Relaxed point defects in MgZn4Te5 (P3m1)

Each is one defect in a periodic cell, named by the atoms that it adds and removes. Nearby atoms may have rearranged, and its site needn't be the most stable one. Unless it was free, the lattice is the bulk crystal's, which may come from another functional.

Li in place of one Zn atom (LiMg18Te90Zn71, charge -1), relaxed in r2SCAN+rVV10:
180
Lattice="12.9912 0 0 6.4956 11.2507 0 0 0 35.871" pbc="T T T"
Mg 4.344 0.002 0
Mg 2.19 3.76 0.003
Mg 10.818 3.763 0.005
Mg 13.007 7.496 0.001
Mg 6.506 11.247 0.007
Mg 15.175 11.249 0
Te 2.216 3.742 2.742
Te 10.819 3.723 2.743
Te 6.502 11.218 2.747
Te 6.513 3.726 2.767
Te 4.345 7.482 2.771
Te 8.679 7.48 2.771
Te 13.006 7.464 2.778
Te 10.833 11.23 2.776
Te 15.171 11.225 2.78
Zn 4.329 2.502 3.626
Zn 8.692 2.501 3.622
Zn 6.511 6.224 3.638
Zn 10.814 6.18 3.62
Zn 15.192 6.193 3.626
Zn 8.625 9.982 3.621
Zn 13 9.966 3.643
Zn 17.373 9.976 3.62
Li 13.015 2.498 3.705
Te 4.342 2.506 6.283
Te 8.68 2.495 6.279
Te 6.518 6.239 6.286
Te 10.834 6.237 6.278
Te 15.18 6.237 6.282
Te 8.67 10.001 6.279
Te 13.01 9.991 6.29
Te 17.352 9.99 6.28
Te 12.999 2.5 6.371
Mg 4.34 0.002 7.336
Mg 6.512 3.731 7.344
Mg 4.346 7.493 7.344
Mg 8.682 7.506 7.341
Mg 13.004 7.478 7.334
Mg 15.186 11.245 7.335
Mg 0.016 0.016 7.369
Mg 2.161 3.736 7.372
Mg 10.846 3.739 7.375
Te 8.667 7.487 10.149
Te 12.995 7.481 10.145
Te 10.828 11.236 10.145
Te 15.164 11.236 10.144
Te 2.177 3.739 10.171
Te 6.498 3.731 10.15
Te 10.818 3.738 10.175
Te 4.334 7.484 10.151
Te 6.501 11.227 10.17
Zn 4.333 2.48 11.04
Zn 8.655 2.479 11.041
Zn 12.99 2.483 11.021
Zn 6.497 6.231 11.026
Zn 10.825 6.236 11.041
Zn 15.158 6.236 11.039
Zn 8.664 9.981 11.04
Zn 12.993 9.982 11.016
Zn 17.321 9.981 11.039
Te 4.34 2.5 13.688
Te 8.663 2.499 13.689
Te 12.996 2.502 13.679
Te 6.503 6.252 13.678
Te 10.833 6.254 13.688
Te 15.164 6.254 13.687
Te 8.673 10.002 13.689
Te 13 10 13.672
Te 17.325 10.002 13.688
Zn 0.01 0.005 14.546
Zn 2.172 3.751 14.545
Zn 10.837 3.751 14.544
Zn 4.347 0.001 14.551
Zn 8.667 0.001 14.553
Zn 6.505 3.755 14.554
Zn 4.342 7.503 14.553
Zn 8.669 7.503 14.552
Zn 13.002 7.506 14.554
Te 2.164 3.737 17.196
Te 6.495 3.738 17.201
Te 10.825 3.736 17.195
Te 4.332 7.486 17.2
Te 8.659 7.487 17.2
Te 12.991 7.488 17.201
Te 6.494 11.238 17.196
Te 10.827 11.236 17.199
Te 15.156 11.236 17.201
Zn 4.325 2.483 18.071
Zn 8.659 2.484 18.072
Zn 12.987 2.483 18.07
Zn 6.493 6.233 18.077
Zn 10.822 6.231 18.072
Zn 15.153 6.232 18.073
Zn 8.656 9.984 18.072
Zn 12.988 9.984 18.077
Zn 17.32 9.983 18.075
Te 4.335 2.497 20.716
Te 8.667 2.497 20.716
Te 12.996 2.496 20.715
Te 6.501 6.246 20.721
Te 10.832 6.246 20.716
Te 15.162 6.246 20.718
Te 8.666 9.997 20.716
Te 12.996 9.997 20.72
Te 17.327 9.997 20.719
Zn 2.173 3.747 21.598
Zn 6.504 3.747 21.598
Zn 10.835 3.748 21.598
Zn 4.339 7.498 21.599
Zn 8.67 7.499 21.598
Zn 13 7.497 21.598
Zn 6.505 11.249 21.598
Zn 10.834 11.249 21.598
Zn 15.165 11.249 21.598
Te 2.161 3.741 24.238
Te 6.491 3.74 24.238
Te 10.822 3.741 24.237
Te 4.326 7.491 24.238
Te 8.657 7.491 24.237
Te 12.987 7.49 24.238
Te 6.492 11.242 24.237
Te 10.821 11.241 24.238
Te 15.153 11.241 24.238
Zn 4.323 2.487 25.12
Zn 8.654 2.487 25.12
Zn 12.983 2.487 25.121
Zn 6.488 6.237 25.119
Zn 10.818 6.237 25.121
Zn 15.149 6.237 25.121
Zn 8.653 9.988 25.121
Zn 12.984 9.987 25.119
Zn 17.315 9.987 25.121
Te 4.329 2.506 27.753
Te 8.661 2.506 27.753
Te 12.989 2.507 27.753
Te 6.496 6.257 27.751
Te 10.826 6.256 27.754
Te 15.158 6.257 27.754
Te 8.661 10.008 27.754
Te 12.993 10.006 27.752
Te 17.323 10.007 27.754
Zn 0.005 0.01 28.644
Zn 4.337 0.008 28.64
Zn 8.665 0.007 28.641
Zn 6.499 3.758 28.636
Zn 10.829 3.759 28.644
Zn 15.158 3.758 28.64
Zn 4.336 7.509 28.642
Zn 8.665 7.51 28.639
Zn 12.995 7.509 28.64
Te 2.163 3.734 31.267
Te 6.494 3.736 31.262
Te 10.828 3.734 31.27
Te 4.332 7.485 31.268
Te 8.662 7.487 31.265
Te 12.992 7.488 31.267
Te 6.497 11.241 31.27
Te 10.831 11.235 31.266
Te 15.157 11.234 31.267
Zn 4.327 2.481 32.149
Zn 8.656 2.481 32.146
Zn 15.153 6.231 32.149
Zn 12.989 2.484 32.176
Zn 6.495 6.232 32.151
Zn 10.824 6.232 32.151
Zn 8.66 9.984 32.151
Zn 12.99 9.982 32.16
Zn 17.321 9.983 32.151
Te 4.346 2.499 34.766
Te 8.673 2.493 34.764
Te 13 2.511 34.789
Te 6.513 6.249 34.774
Te 10.839 6.26 34.768
Te 15.173 6.257 34.766
Te 8.675 10.009 34.767
Te 13.008 9.999 34.781
Te 17.336 10 34.766
Mg 6.51 3.745 35.864
Mg 4.346 7.501 35.864
Mg 8.673 7.511 35.866

Li in place of one Zn atom (LiMg18Te90Zn71, atomic moments summing to 0.7 μB), relaxed in r2SCAN+rVV10:
180
Lattice="12.9912 0 0 6.4956 11.2507 0 0 0 35.871" pbc="T T T"
Te 10.817 3.722 2.747
Te 2.234 3.754 2.737
Te 6.487 11.199 2.737
Te 6.509 3.727 2.774
Te 4.328 7.491 2.778
Te 8.667 7.472 2.773
Te 12.992 7.468 2.78
Te 10.814 11.226 2.778
Te 15.153 11.232 2.782
Zn 10.798 6.173 3.645
Zn 8.603 9.964 3.645
Zn 4.326 2.48 3.654
Zn 8.68 2.496 3.656
Li 13.012 2.466 3.681
Zn 6.481 6.223 3.653
Zn 15.162 6.2 3.656
Zn 12.969 9.965 3.656
Zn 17.331 9.988 3.662
Te 4.358 2.5 6.289
Te 8.698 2.497 6.293
Te 13.021 2.5 6.337
Te 6.525 6.245 6.29
Te 10.851 6.237 6.286
Te 15.189 6.236 6.292
Te 8.677 9.998 6.284
Te 13.016 9.994 6.291
Te 17.361 9.997 6.296
Mg 0.037 0.029 7.386
Mg 2.175 3.73 7.389
Mg 6.532 3.741 7.366
Mg 10.883 3.737 7.389
Mg 4.362 7.495 7.368
Mg 8.696 7.502 7.361
Mg 13.019 7.485 7.356
Mg 10.846 11.247 7.352
Mg 15.193 11.244 7.362
Te 12.991 7.482 10.149
Te 10.826 11.234 10.145
Te 2.173 3.734 10.175
Te 6.494 3.733 10.156
Te 10.818 3.734 10.176
Te 4.331 7.482 10.158
Te 8.662 7.484 10.153
Te 6.496 11.225 10.174
Te 15.154 11.232 10.154
Zn 4.328 2.474 11.047
Zn 8.65 2.477 11.048
Zn 12.986 2.478 11.041
Zn 6.493 6.229 11.043
Zn 10.821 6.232 11.044
Zn 15.151 6.231 11.046
Zn 8.661 9.978 11.045
Zn 12.983 9.978 11.034
Zn 17.313 9.978 11.047
Te 4.353 2.497 13.685
Te 8.677 2.494 13.686
Te 13.01 2.501 13.682
Te 6.517 6.25 13.683
Te 10.847 6.251 13.682
Te 15.176 6.252 13.685
Te 8.682 9.997 13.683
Te 13.009 10 13.677
Te 17.341 9.999 13.686
Zn 2.188 3.752 14.55
Zn 0.024 0.003 14.551
Zn 4.356 0 14.554
Zn 6.52 3.754 14.558
Zn 10.846 3.752 14.551
Zn 4.356 7.502 14.558
Zn 8.686 7.501 14.557
Zn 13.014 7.505 14.556
Zn 15.178 11.249 14.558
Te 2.159 3.732 17.194
Te 6.489 3.733 17.2
Te 10.819 3.733 17.196
Te 4.325 7.48 17.199
Te 8.655 7.481 17.198
Te 12.986 7.485 17.197
Te 6.49 11.231 17.195
Te 10.821 11.233 17.197
Te 15.149 11.231 17.2
Zn 4.318 2.478 18.071
Zn 8.65 2.477 18.071
Zn 12.979 2.477 18.069
Zn 6.485 6.227 18.074
Zn 10.816 6.228 18.07
Zn 15.144 6.226 18.071
Zn 8.649 9.978 18.07
Zn 12.978 9.979 18.076
Zn 17.312 9.977 18.071
Te 4.336 2.499 20.715
Te 8.667 2.5 20.714
Te 12.997 2.499 20.713
Te 6.502 6.249 20.716
Te 10.831 6.249 20.714
Te 15.163 6.249 20.714
Te 8.667 9.999 20.713
Te 12.997 9.999 20.718
Te 17.328 10 20.715
Zn 0.012 0.002 21.591
Zn 4.34 0.002 21.592
Zn 8.673 0.002 21.591
Zn 2.176 3.751 21.591
Zn 6.506 3.751 21.591
Zn 10.838 3.752 21.591
Zn 4.341 7.502 21.592
Zn 8.672 7.503 21.592
Zn 13.002 7.501 21.591
Te 6.489 3.744 24.23
Te 10.819 3.745 24.231
Te 15.15 3.745 24.23
Te 8.655 7.496 24.232
Te 12.984 7.494 24.231
Te 17.314 7.495 24.232
Te 10.819 11.246 24.232
Te 15.15 11.246 24.231
Te 19.48 11.246 24.231
Zn 4.318 2.491 25.106
Zn 8.649 2.491 25.107
Zn 12.979 2.492 25.107
Zn 6.484 6.241 25.103
Zn 10.814 6.24 25.107
Zn 15.144 6.24 25.107
Zn 8.648 9.992 25.107
Zn 12.98 9.991 25.102
Zn 17.31 9.991 25.108
Te 4.341 2.5 27.742
Te 8.675 2.5 27.742
Te 13.003 2.501 27.743
Te 6.508 6.249 27.737
Te 10.838 6.25 27.742
Te 15.17 6.25 27.743
Te 8.673 10.002 27.744
Te 13.003 9.998 27.736
Te 17.336 10 27.744
Zn 0.018 0.004 28.626
Zn 4.35 0.001 28.618
Zn 8.676 0 28.617
Zn 2.181 3.752 28.623
Zn 6.512 3.752 28.616
Zn 10.844 3.753 28.624
Zn 4.349 7.501 28.619
Zn 8.676 7.502 28.618
Zn 13.008 7.502 28.617
Te 2.159 3.731 31.258
Te 6.491 3.734 31.252
Te 10.825 3.73 31.26
Te 4.327 7.481 31.254
Te 8.655 7.481 31.253
Te 12.985 7.485 31.253
Te 6.493 11.239 31.262
Te 10.824 11.231 31.254
Te 15.15 11.232 31.254
Zn 4.322 2.476 32.132
Zn 8.65 2.479 32.134
Zn 6.486 6.228 32.138
Zn 10.816 6.228 32.134
Zn 15.144 6.23 32.132
Zn 8.654 9.976 32.133
Zn 12.982 9.978 32.143
Zn 17.312 9.978 32.132
Zn 12.983 2.481 32.168
Te 4.365 2.495 34.759
Te 8.686 2.494 34.762
Te 13.02 2.51 34.788
Te 6.524 6.251 34.771
Te 10.852 6.259 34.761
Te 15.182 6.265 34.759
Te 8.692 10.003 34.76
Te 13.02 10.002 34.777
Te 17.345 10 34.759
Mg 4.357 0.001 35.863
Mg 8.696 -0.001 35.865
Mg 6.527 3.747 35.856
Mg 2.215 3.766 35.851
Mg 10.835 3.765 35.867
Mg 4.361 7.504 35.862
Mg 8.689 7.507 35.858
Mg 13.018 7.499 35.865
Mg 6.524 11.239 35.861

Cu in place of one Mg atom (CuMg7Te40Zn32, charge -1), relaxed in r2SCAN+rVV10:
80
Lattice="8.6608 0 0 4.3304 7.5005 0 0 0 35.871" pbc="T T T"
Mg 4.32 0.033 0.081
Mg 8.65 0.04 0.062
Mg 6.49 3.792 0.082
Mg 10.812 3.79 0.08
Te 2.171 3.725 2.836
Te 6.529 3.727 2.839
Te 4.35 7.465 2.808
Te 8.681 7.452 2.838
Zn 4.361 2.447 3.708
Zn 8.691 2.423 3.8
Zn 6.51 6.206 3.793
Zn 10.873 6.203 3.801
Te 4.308 2.555 6.32
Te 8.636 2.357 6.394
Te 6.395 6.34 6.378
Te 10.933 6.36 6.39
Mg 4.328 0.005 7.297
Mg 6.531 3.798 7.298
Mg 10.748 3.807 7.289
Cu 0.009 0.003 7.405
Te 4.345 7.48 9.984
Te 2.167 3.742 10.12
Te 6.513 3.739 10.126
Te 8.672 7.482 10.123
Zn 8.683 2.411 10.935
Zn 4.343 2.473 10.939
Zn 6.47 6.245 10.937
Zn 10.892 6.246 10.933
Te 4.314 2.532 13.633
Te 8.644 2.523 13.63
Te 6.476 6.284 13.634
Te 10.818 6.287 13.63
Zn 4.308 0.046 14.478
Zn 8.639 0.047 14.501
Zn 6.474 3.798 14.479
Zn 10.798 3.801 14.477
Te 2.167 3.73 17.167
Te 6.5 3.729 17.167
Te 4.332 7.478 17.177
Te 8.665 7.478 17.166
Zn 4.341 2.461 18.028
Zn 8.671 2.462 18.035
Zn 6.508 6.21 18.033
Zn 10.834 6.209 18.035
Te 4.319 2.515 20.701
Te 8.65 2.515 20.706
Te 6.485 6.264 20.705
Te 10.814 6.264 20.707
Zn 4.309 0.034 21.582
Zn 8.64 0.032 21.581
Zn 6.474 3.782 21.582
Zn 10.806 3.782 21.582
Te 2.17 3.731 24.241
Te 6.5 3.731 24.241
Te 4.335 7.481 24.24
Te 8.665 7.481 24.241
Zn 4.343 2.461 25.124
Zn 8.673 2.461 25.124
Zn 6.508 6.212 25.124
Zn 10.838 6.212 25.124
Te 4.317 2.524 27.771
Te 8.647 2.524 27.771
Te 6.482 6.274 27.772
Te 10.812 6.274 27.772
Zn 4.306 0.044 28.667
Zn 8.637 0.042 28.667
Zn 6.471 3.793 28.667
Zn 10.803 3.792 28.667
Te 2.18 3.725 31.302
Te 6.509 3.725 31.302
Te 4.344 7.475 31.302
Te 8.675 7.478 31.302
Zn 4.354 2.456 32.21
Zn 8.684 2.455 32.2
Zn 6.521 6.205 32.201
Zn 10.848 6.205 32.201
Te 4.32 2.541 34.83
Te 8.648 2.544 34.815
Te 6.484 6.291 34.817
Te 10.812 6.289 34.817

Cu in place of one Mg atom (CuMg7Te40Zn32, charge +1), relaxed in r2SCAN+rVV10:
80
Lattice="8.6608 0 0 4.3304 7.5005 0 0 0 35.871" pbc="T T T"
Cu 8.622 0.048 0.009
Te 4.322 7.481 2.578
Te 2.175 3.712 2.743
Te 6.504 3.713 2.738
Te 8.67 7.465 2.753
Zn 4.353 2.445 3.63
Zn 8.693 2.4 3.604
Zn 6.489 6.197 3.607
Zn 10.898 6.195 3.61
Te 8.64 2.528 6.235
Te 6.461 6.296 6.233
Te 10.815 6.297 6.237
Te 4.31 2.544 6.255
Mg 4.31 0.039 7.326
Mg 6.482 3.791 7.331
Mg 10.798 3.793 7.332
Mg 8.639 0.043 7.363
Te 2.177 3.721 10.128
Te 6.511 3.721 10.126
Te 4.346 7.47 10.146
Te 8.675 7.468 10.123
Zn 4.356 2.448 11.015
Zn 8.686 2.453 11.025
Zn 6.526 6.197 11.025
Zn 10.85 6.197 11.024
Te 4.317 2.533 13.664
Te 8.647 2.535 13.67
Te 6.482 6.285 13.67
Te 10.811 6.284 13.669
Zn 4.305 0.056 14.545
Zn 8.635 0.056 14.544
Zn 6.469 3.805 14.545
Zn 10.802 3.806 14.545
Te 2.173 3.726 17.197
Te 6.503 3.726 17.197
Te 4.338 7.476 17.196
Te 8.668 7.477 17.197
Zn 4.349 2.454 18.08
Zn 8.68 2.453 18.079
Zn 6.515 6.204 18.079
Zn 10.846 6.204 18.079
Te 4.315 2.523 20.728
Te 8.646 2.524 20.729
Te 6.481 6.274 20.729
Te 10.811 6.273 20.729
Zn 4.303 0.045 21.604
Zn 8.633 0.045 21.604
Zn 6.467 3.795 21.603
Zn 10.799 3.795 21.606
Te 2.177 3.723 24.256
Te 6.503 3.727 24.252
Te 4.339 7.476 24.253
Te 8.669 7.478 24.253
Zn 4.356 2.452 25.139
Zn 8.681 2.455 25.124
Zn 6.518 6.203 25.129
Zn 10.845 6.203 25.125
Te 4.319 2.521 27.791
Te 8.647 2.53 27.771
Te 6.485 6.275 27.779
Te 10.81 6.273 27.774
Zn 8.634 0.05 28.634
Zn 4.306 0.039 28.669
Zn 6.475 3.8 28.665
Zn 10.799 3.797 28.656
Te 2.184 3.71 31.299
Te 6.537 3.717 31.315
Te 8.693 7.442 31.321
Te 4.349 7.467 31.275
Zn 4.375 2.434 32.14
Zn 8.714 2.419 32.229
Zn 6.509 6.198 32.199
Zn 10.895 6.174 32.22
Te 8.663 2.389 34.845
Te 4.325 2.578 34.757
Te 10.93 6.333 34.838
Te 6.35 6.398 34.81
Mg 6.498 3.829 35.839
Mg 10.778 3.799 35.847
Mg 4.313 0.095 35.859

Cu in place of one Mg atom (CuMg7Te40Zn32, atomic moments summing to 0.7 μB), relaxed in r2SCAN+rVV10:
80
Lattice="8.6608 0 0 4.3304 7.5005 0 0 0 35.871" pbc="T T T"
Cu 8.635 0.036 0.023
Te 4.343 7.479 2.609
Te 2.179 3.724 2.747
Te 6.515 3.724 2.75
Te 8.679 7.474 2.76
Zn 8.694 2.412 3.596
Zn 4.352 2.46 3.613
Zn 6.493 6.215 3.6
Zn 10.895 6.213 3.599
Te 8.649 2.522 6.239
Te 6.475 6.29 6.241
Te 10.824 6.29 6.239
Te 4.318 2.539 6.254
Mg 4.322 0.03 7.316
Mg 8.651 0.032 7.347
Mg 6.492 3.783 7.319
Mg 10.81 3.784 7.321
Te 2.175 3.732 10.124
Te 6.508 3.732 10.121
Te 4.342 7.481 10.14
Te 8.672 7.481 10.119
Zn 4.351 2.461 11.014
Zn 8.68 2.465 11.021
Zn 6.519 6.21 11.02
Zn 10.842 6.211 11.02
Te 4.319 2.531 13.666
Te 8.649 2.532 13.67
Te 6.484 6.281 13.669
Te 10.813 6.28 13.67
Zn 8.639 0.05 14.547
Zn 4.308 0.05 14.548
Zn 6.474 3.8 14.549
Zn 10.805 3.799 14.549
Te 2.169 3.734 17.202
Te 6.499 3.734 17.202
Te 4.334 7.484 17.201
Te 8.665 7.484 17.201
Zn 4.342 2.464 18.085
Zn 8.672 2.464 18.085
Zn 6.507 6.215 18.085
Zn 10.837 6.215 18.085
Te 4.317 2.517 20.738
Te 8.647 2.516 20.739
Te 6.482 6.267 20.738
Te 10.812 6.267 20.739
Zn 4.306 0.036 21.618
Zn 8.637 0.034 21.619
Zn 6.471 3.784 21.619
Zn 10.803 3.784 21.619
Te 2.171 3.727 24.272
Te 6.499 3.726 24.271
Te 4.336 7.476 24.271
Te 8.666 7.479 24.27
Zn 8.674 2.459 25.147
Zn 6.512 6.208 25.15
Zn 10.838 6.209 25.149
Zn 4.343 2.459 25.158
Te 4.32 2.512 27.808
Te 8.65 2.519 27.793
Te 6.485 6.263 27.798
Te 10.813 6.264 27.796
Zn 4.309 0.025 28.686
Zn 8.64 0.036 28.659
Zn 6.479 3.784 28.682
Zn 10.803 3.785 28.676
Te 2.18 3.72 31.318
Te 6.531 3.725 31.329
Te 4.345 7.477 31.296
Te 8.684 7.453 31.336
Zn 8.7 2.436 32.234
Zn 4.364 2.45 32.156
Zn 6.5 6.21 32.205
Zn 10.878 6.196 32.223
Te 4.326 2.57 34.782
Te 10.931 6.337 34.847
Te 6.367 6.368 34.832
Te 8.665 2.39 34.855
Mg 6.512 3.8 35.844
Mg 10.782 3.796 35.843
Mg 4.32 0.075 35.86

Ag in place of one Zn atom (AgMg8Te40Zn31, charge -1), relaxed in r2SCAN+rVV10:
80
Lattice="8.6608 0 0 4.3304 7.5005 0 0 0 35.871" pbc="T T T"
Te 2.179 3.724 2.78
Te 6.51 3.724 2.779
Te 4.344 7.474 2.779
Te 8.675 7.474 2.779
Zn 4.352 2.455 3.662
Zn 8.682 2.455 3.661
Zn 6.517 6.205 3.661
Zn 10.848 6.206 3.662
Te 4.316 2.539 6.292
Te 8.647 2.539 6.29
Te 6.481 6.289 6.291
Te 10.811 6.289 6.291
Mg 4.318 0.036 7.382
Mg 8.649 0.036 7.381
Mg 6.484 3.787 7.382
Mg 10.813 3.787 7.382
Te 2.179 3.726 10.152
Te 6.512 3.728 10.151
Te 4.345 7.476 10.15
Te 8.676 7.471 10.151
Zn 4.356 2.453 11.053
Zn 8.686 2.454 11.065
Zn 6.518 6.207 11.068
Zn 10.853 6.206 11.066
Te 4.316 2.533 13.666
Te 8.646 2.529 13.679
Te 6.477 6.285 13.682
Te 10.815 6.284 13.68
Zn 4.305 0.057 14.575
Zn 8.633 0.054 14.611
Zn 6.468 3.8 14.577
Zn 10.803 3.801 14.576
Te 2.185 3.72 17.183
Te 6.495 3.723 17.184
Te 4.34 7.482 17.218
Te 8.672 7.482 17.18
Zn 4.351 2.451 18.116
Zn 8.681 2.482 18.104
Zn 6.533 6.196 18.096
Zn 10.831 6.192 18.1
Te 4.333 2.5 20.742
Te 8.664 2.569 20.688
Te 6.505 6.246 20.683
Te 10.782 6.218 20.686
Zn 6.528 3.805 21.525
Zn 10.788 3.784 21.546
Zn 8.645 7.463 21.517
Ag 8.611 0.056 21.649
Te 2.163 3.732 24.237
Te 6.509 3.73 24.222
Te 8.665 7.463 24.212
Te 4.334 7.472 24.38
Zn 4.344 2.453 25.048
Zn 8.672 2.458 25.104
Zn 6.504 6.21 25.1
Zn 10.836 6.212 25.108
Te 4.316 2.516 27.746
Te 8.645 2.533 27.787
Te 6.491 6.261 27.786
Te 10.798 6.261 27.79
Zn 4.305 0.039 28.625
Zn 8.637 0.036 28.592
Zn 6.466 3.78 28.626
Zn 10.809 3.778 28.623
Te 2.179 3.725 31.294
Te 6.504 3.724 31.297
Te 4.344 7.474 31.276
Te 8.674 7.482 31.297
Zn 8.681 2.453 32.131
Zn 6.514 6.21 32.135
Zn 10.85 6.211 32.132
Zn 4.348 2.462 32.151
Te 4.317 2.541 34.805
Te 8.649 2.536 34.789
Te 6.481 6.29 34.794
Te 10.814 6.29 34.791
Mg 4.32 0.034 35.857
Mg 8.65 0.036 35.858
Mg 6.49 3.787 35.857
Mg 10.812 3.788 35.858

Ag in place of one Zn atom (AgMg8Te40Zn31, charge +1), relaxed in r2SCAN+rVV10:
80
Lattice="8.6608 0 0 4.3304 7.5005 0 0 0 35.871" pbc="T T T"
Mg 4.29 0.058 0.008
Mg 8.619 0.064 0.005
Mg 6.455 3.809 0.008
Mg 10.785 3.815 0.005
Te 2.185 3.714 2.781
Te 6.516 3.712 2.784
Te 4.351 7.464 2.782
Te 8.682 7.464 2.784
Zn 4.361 2.442 3.664
Zn 8.693 2.442 3.663
Zn 6.527 6.192 3.66
Zn 10.858 6.192 3.664
Te 4.324 2.536 6.297
Te 8.656 2.537 6.296
Te 6.49 6.286 6.293
Te 10.821 6.286 6.296
Mg 4.327 0.033 7.364
Mg 8.66 0.034 7.363
Mg 6.493 3.786 7.364
Mg 10.823 3.785 7.367
Te 2.217 3.698 10.163
Te 6.549 3.708 10.158
Te 8.711 7.445 10.159
Te 4.382 7.453 10.159
Zn 4.399 2.426 11.017
Zn 8.72 2.431 11.033
Zn 6.552 6.185 11.042
Zn 10.89 6.181 11.03
Te 4.365 2.513 13.666
Te 8.696 2.501 13.682
Te 6.532 6.26 13.692
Te 10.866 6.264 13.68
Zn 4.363 0.039 14.532
Zn 2.193 3.78 14.521
Zn 6.523 3.772 14.534
Zn 0.028 0.027 14.57
Te 2.243 3.671 17.169
Te 6.557 3.668 17.183
Te 4.394 7.438 17.22
Te 8.743 7.441 17.181
Zn 6.601 6.144 18.028
Zn 4.407 2.407 18.081
Zn 8.756 2.432 18.084
Zn 10.905 6.125 18.079
Te 6.563 6.254 20.644
Te 4.341 2.533 20.721
Te 8.687 2.583 20.692
Te 10.774 6.199 20.698
Ag 8.645 0.035 21.623
Zn 4.326 0.071 21.626
Zn 6.498 3.813 21.603
Zn 10.794 3.781 21.629
Te 6.475 3.735 24.241
Te 10.795 3.726 24.265
Te 8.63 7.476 24.252
Te 12.927 7.493 24.336
Zn 4.325 2.456 25.131
Zn 6.479 6.198 25.146
Zn 8.654 2.455 25.179
Zn 10.818 6.188 25.189
Te 4.27 2.553 27.765
Te 8.595 2.569 27.801
Te 6.429 6.307 27.772
Te 10.746 6.295 27.806
Zn 4.249 0.084 28.672
Zn 8.575 0.082 28.658
Zn 6.412 3.831 28.671
Zn 10.759 3.818 28.677
Te 4.303 0 31.299
Te 10.804 3.743 31.3
Te 6.469 3.75 31.298
Te 12.967 7.497 31.289
Zn 4.323 2.475 32.178
Zn 8.651 2.473 32.169
Zn 6.485 6.227 32.175
Zn 10.819 6.223 32.167
Te 4.286 2.56 34.798
Te 8.617 2.565 34.79
Te 6.451 6.312 34.795
Te 10.783 6.315 34.788

Ag in place of one Zn atom (AgMg8Te40Zn31, atomic moments summing to 0.7 μB), relaxed in r2SCAN+rVV10:
80
Lattice="8.6608 0 0 4.3304 7.5005 0 0 0 35.871" pbc="T T T"
Mg 4.32 0.033 0.01
Mg 6.486 3.785 -0.003
Te 2.18 3.722 2.782
Te 6.51 3.722 2.784
Te 4.345 7.473 2.782
Te 8.676 7.471 2.792
Zn 4.353 2.454 3.663
Zn 8.684 2.453 3.662
Zn 6.516 6.203 3.663
Zn 10.852 6.202 3.663
Te 4.317 2.537 6.298
Te 8.648 2.536 6.296
Te 6.482 6.287 6.297
Te 10.814 6.287 6.298
Mg 4.32 0.034 7.374
Mg 8.65 0.034 7.374
Mg 6.485 3.784 7.373
Mg 10.815 3.784 7.374
Te 2.18 3.723 10.163
Te 6.511 3.723 10.162
Te 4.345 7.473 10.163
Te 8.676 7.473 10.165
Zn 4.355 2.454 11.045
Zn 8.685 2.453 11.045
Zn 6.519 6.203 11.045
Zn 10.851 6.203 11.046
Te 4.317 2.534 13.684
Te 8.647 2.531 13.685
Te 6.477 6.279 13.684
Te 10.812 6.28 13.686
Zn 4.304 0.051 14.541
Zn 8.637 0.051 14.558
Zn 6.475 3.798 14.557
Zn 10.801 3.798 14.557
Te 2.17 3.719 17.2
Te 6.506 3.723 17.199
Te 4.341 7.483 17.201
Te 8.67 7.475 17.181
Zn 10.843 6.205 18.049
Zn 4.35 2.45 18.059
Zn 8.675 2.458 18.098
Zn 6.517 6.207 18.056
Te 4.314 2.515 20.701
Te 8.655 2.509 20.738
Te 6.486 6.279 20.694
Te 10.793 6.285 20.684
Zn 4.301 0.042 21.6
Zn 8.628 0.002 21.587
Zn 6.466 3.8 21.562
Zn 10.818 3.819 21.576
Te 2.23 3.776 24.189
Te 6.451 3.753 24.19
Te 4.317 7.387 24.19
Te 8.666 7.462 24.243
Zn 4.355 2.433 25.137
Ag 8.717 2.423 25.135
Zn 6.498 6.203 25.125
Zn 10.866 6.195 25.132
Te 4.313 2.529 27.766
Te 6.469 6.273 27.764
Te 10.816 6.276 27.773
Te 8.644 2.531 27.857
Zn 4.299 0.041 28.627
Zn 8.627 0.058 28.672
Zn 6.471 3.8 28.671
Zn 10.787 3.806 28.672
Te 2.187 3.731 31.309
Te 6.502 3.727 31.308
Te 4.343 7.462 31.311
Te 8.671 7.476 31.278
Zn 8.687 2.451 32.143
Zn 4.353 2.45 32.168
Zn 6.524 6.207 32.168
Zn 10.839 6.211 32.168
Te 4.316 2.533 34.802
Te 8.647 2.541 34.785
Te 6.484 6.292 34.802
Te 10.811 6.291 34.801
Mg 8.65 0.042 35.866
Mg 10.812 3.784 35.866
